Relaxed structures from a DFT study of B at the Σ7 (0001) twist grain boundary in hcp Ru

They can include metastable forms and reference structures, such as a clean host or a free molecule. Learned potentials proposed many of the starting structures, and made any amorphous part.

A slab (BRu252), relaxed in r2SCAN with the first 42 atoms held:
253
Lattice="12.3917 0 0 -6.1959 10.7316 0 0 0 36.44" pbc="T T F"
Ru -0.404 1.616 17.037
Ru 4.999 2.562 17.022
Ru 7.678 3.186 17.038
Ru 5.791 5.193 17.037
Ru -1.197 6.139 17.022
Ru 1.482 6.764 17.038
Ru -0.404 8.771 17.037
Ru 4.999 9.717 17.022
Ru -4.714 10.341 17.038
Ru 4.094 0.047 17.108
Ru 6.776 0.592 17.065
Ru 9.41 1.075 17.054
Ru 2.312 2.092 17.068
Ru 10.29 3.625 17.108
Ru 0.58 4.17 17.065
Ru 3.214 4.652 17.054
Ru 8.508 5.67 17.068
Ru 4.094 7.202 17.108
Ru 6.776 7.747 17.065
Ru -2.982 8.229 17.054
Ru 2.312 9.247 17.068
Ru 2.089 3.521 19.33
Ru 8.285 7.098 19.33
Ru 2.089 10.676 19.33
Ru 5.636 0.456 19.384
Ru 2.968 0.955 19.371
Ru 0.403 1.478 19.4
Ru 10.098 1.994 19.373
Ru 7.394 2.418 19.402
Ru 4.719 3.048 19.416
Ru -0.56 4.034 19.384
Ru 9.164 4.532 19.371
Ru 6.599 5.055 19.4
Ru 3.901 5.571 19.373
Ru 1.198 5.995 19.402
Ru -1.477 6.625 19.416
Ru 5.636 7.611 19.384
Ru 2.968 8.11 19.371
Ru 0.403 8.633 19.4
Ru -2.294 9.148 19.373
Ru -4.998 9.573 19.402
Ru 4.719 10.202 19.416
Ru 8.225 0.06 6.5
Ru 10.879 0.571 6.503
Ru 1.144 1.085 6.503
Ru 3.799 1.595 6.502
Ru 6.457 2.104 6.503
Ru 9.109 2.615 6.502
Ru -0.624 3.126 6.502
Ru 2.029 3.637 6.5
Ru 4.684 4.148 6.503
Ru 7.34 4.662 6.503
Ru -2.396 5.172 6.502
Ru 0.261 5.681 6.503
Ru 2.913 6.192 6.502
Ru 5.572 6.703 6.502
Ru 8.225 7.215 6.5
Ru -1.512 7.725 6.503
Ru 1.144 8.239 6.503
Ru 3.8 8.75 6.502
Ru 6.457 9.258 6.503
Ru -3.283 9.769 6.502
Ru -0.624 10.28 6.502
Ru 4.096 0.061 8.548
Ru 6.75 0.573 8.547
Ru 9.407 1.085 8.546
Ru -0.33 1.595 8.545
Ru 2.326 2.105 8.547
Ru 4.981 2.617 8.544
Ru 7.637 3.128 8.545
Ru -2.1 3.638 8.548
Ru 0.555 4.15 8.547
Ru 3.211 4.662 8.546
Ru 5.866 5.172 8.545
Ru 8.522 5.682 8.547
Ru -1.215 6.194 8.544
Ru 1.441 6.705 8.545
Ru 4.096 7.215 8.549
Ru 6.75 7.727 8.547
Ru -2.985 8.239 8.546
Ru -0.33 8.749 8.545
Ru 2.326 9.259 8.547
Ru 4.981 9.771 8.544
Ru -4.755 10.282 8.545
Ru 8.226 0.061 10.672
Ru 10.881 0.574 10.686
Ru 1.146 1.083 10.684
Ru 3.799 1.593 10.679
Ru 6.455 2.105 10.685
Ru 9.112 2.616 10.68
Ru -0.626 3.128 10.679
Ru 2.03 3.639 10.672
Ru 4.685 4.151 10.686
Ru 7.341 4.66 10.684
Ru -2.397 5.171 10.679
Ru 0.259 5.682 10.685
Ru 2.916 6.193 10.68
Ru 5.569 6.706 10.679
Ru -4.166 7.216 10.673
Ru -1.511 7.728 10.686
Ru 1.145 8.237 10.684
Ru 3.799 8.748 10.679
Ru 6.455 9.259 10.685
Ru -3.28 9.771 10.68
Ru -0.626 10.283 10.679
Ru 4.097 0.061 12.846
Ru 6.753 0.573 12.834
Ru 9.404 1.085 12.837
Ru -0.337 1.596 12.832
Ru 2.327 2.106 12.836
Ru 4.985 2.612 12.83
Ru 7.638 3.136 12.832
Ru -2.099 3.638 12.846
Ru 0.557 4.151 12.835
Ru 3.208 4.662 12.837
Ru 5.859 5.173 12.832
Ru 8.523 5.683 12.836
Ru -1.211 6.19 12.83
Ru 1.442 6.714 12.832
Ru 4.097 7.215 12.846
Ru 6.753 7.728 12.834
Ru -2.988 8.239 12.837
Ru -0.337 8.751 12.832
Ru 2.327 9.26 12.836
Ru 4.985 9.767 12.83
Ru -4.753 10.291 12.832
Ru 8.224 0.058 14.925
Ru 2.028 3.635 14.925
Ru 8.224 7.212 14.925
Ru 10.87 0.561 14.966
Ru 1.135 1.103 14.961
Ru 3.793 1.587 14.96
Ru 6.476 2.105 14.961
Ru 9.116 2.616 14.969
Ru -0.622 3.14 14.961
Ru 4.675 4.138 14.966
Ru 7.33 4.68 14.961
Ru -2.403 5.164 14.961
Ru 0.28 5.682 14.961
Ru 2.92 6.194 14.969
Ru 5.574 6.717 14.961
Ru -1.521 7.715 14.966
Ru 1.135 8.257 14.961
Ru 3.793 8.741 14.961
Ru 6.476 9.259 14.961
Ru -3.276 9.771 14.969
Ru -0.622 10.294 14.962
Ru 1.523 0.433 21.479
Ru 11.258 0.978 21.475
Ru 8.606 1.468 21.478
Ru 5.921 1.978 21.472
Ru 3.271 2.491 21.48
Ru 0.629 3.009 21.471
Ru 10.359 3.516 21.513
Ru 7.719 4.008 21.476
Ru 5.062 4.556 21.476
Ru 2.409 5.045 21.475
Ru -0.274 5.556 21.472
Ru -2.924 6.069 21.476
Ru 6.825 6.587 21.469
Ru 4.162 7.093 21.514
Ru 1.523 7.585 21.478
Ru -1.134 8.134 21.478
Ru -3.787 8.623 21.477
Ru 5.92 9.134 21.472
Ru 3.272 9.646 21.479
Ru 0.628 10.164 21.47
Ru -2.034 10.671 21.512
Ru 5.642 0.446 23.605
Ru 2.986 0.964 23.608
Ru 0.344 1.469 23.612
Ru 10.071 1.983 23.607
Ru 7.411 2.485 23.605
Ru 4.753 3.009 23.605
Ru 2.101 3.514 23.597
Ru -0.551 4.022 23.599
Ru 9.184 4.539 23.6
Ru 6.537 5.047 23.604
Ru 3.873 5.56 23.608
Ru 1.215 6.063 23.61
Ru -1.44 6.588 23.606
Ru -4.093 7.094 23.59
Ru 5.641 7.601 23.601
Ru 2.988 8.115 23.602
Ru 0.34 8.623 23.606
Ru -2.322 9.139 23.607
Ru -4.982 9.645 23.604
Ru 4.757 10.165 23.612
Ru 2.102 10.672 23.592
Ru 5.94 1.979 25.749
Ru 5.052 4.542 25.748
Ru -0.256 5.562 25.749
Ru 5.935 9.136 25.749
Ru 1.512 0.455 25.773
Ru 11.252 0.962 25.76
Ru 8.595 1.472 25.759
Ru 3.277 2.494 25.778
Ru 0.63 3.004 25.776
Ru 10.36 3.515 25.761
Ru 7.708 4.029 25.752
Ru 2.396 5.043 25.766
Ru -2.916 6.071 25.757
Ru 6.823 6.583 25.756
Ru 4.166 7.091 25.766
Ru 1.511 7.603 25.755
Ru -1.146 8.117 25.753
Ru -3.796 8.624 25.755
Ru 3.282 9.649 25.759
Ru 0.626 10.162 25.758
Ru -2.032 10.674 25.772
Ru 5.647 0.451 27.892
Ru 2.989 0.963 27.909
Ru 0.332 1.473 27.913
Ru 10.069 1.985 27.89
Ru 7.415 2.493 27.891
Ru 4.776 3.012 27.854
Ru 2.101 3.516 27.908
Ru -0.565 4.039 27.854
Ru 9.18 4.537 27.889
Ru 6.528 5.054 27.891
Ru 3.875 5.557 27.891
Ru 1.216 6.072 27.893
Ru -1.437 6.584 27.892
Ru -4.09 7.093 27.889
Ru 5.642 7.604 27.891
Ru 2.987 8.117 27.888
Ru 0.332 8.627 27.89
Ru -2.326 9.135 27.89
Ru -4.982 9.632 27.857
Ru 4.759 10.157 27.893
Ru 2.102 10.67 27.886
Ru 11.216 0.952 29.942
Ru 8.602 1.473 29.936
Ru 5.939 1.975 29.933
Ru 10.353 3.515 29.934
Ru 7.703 4.032 29.934
Ru 5.054 4.548 29.931
Ru 2.403 5.085 29.946
Ru -0.253 5.568 29.934
Ru -2.913 6.065 29.935
Ru 6.828 6.584 29.935
Ru 4.16 7.088 29.938
Ru 1.513 7.598 29.934
Ru -1.147 8.125 29.935
Ru -3.792 8.625 29.934
Ru 5.928 9.141 29.933
Ru 3.289 9.652 29.935
Ru 0.621 10.163 29.936
Ru -2.003 10.651 29.945
Ru 1.497 0.385 30.015
Ru 3.354 2.512 30.016
Ru 0.57 3.05 30.017
B 1.812 1.996 31.2
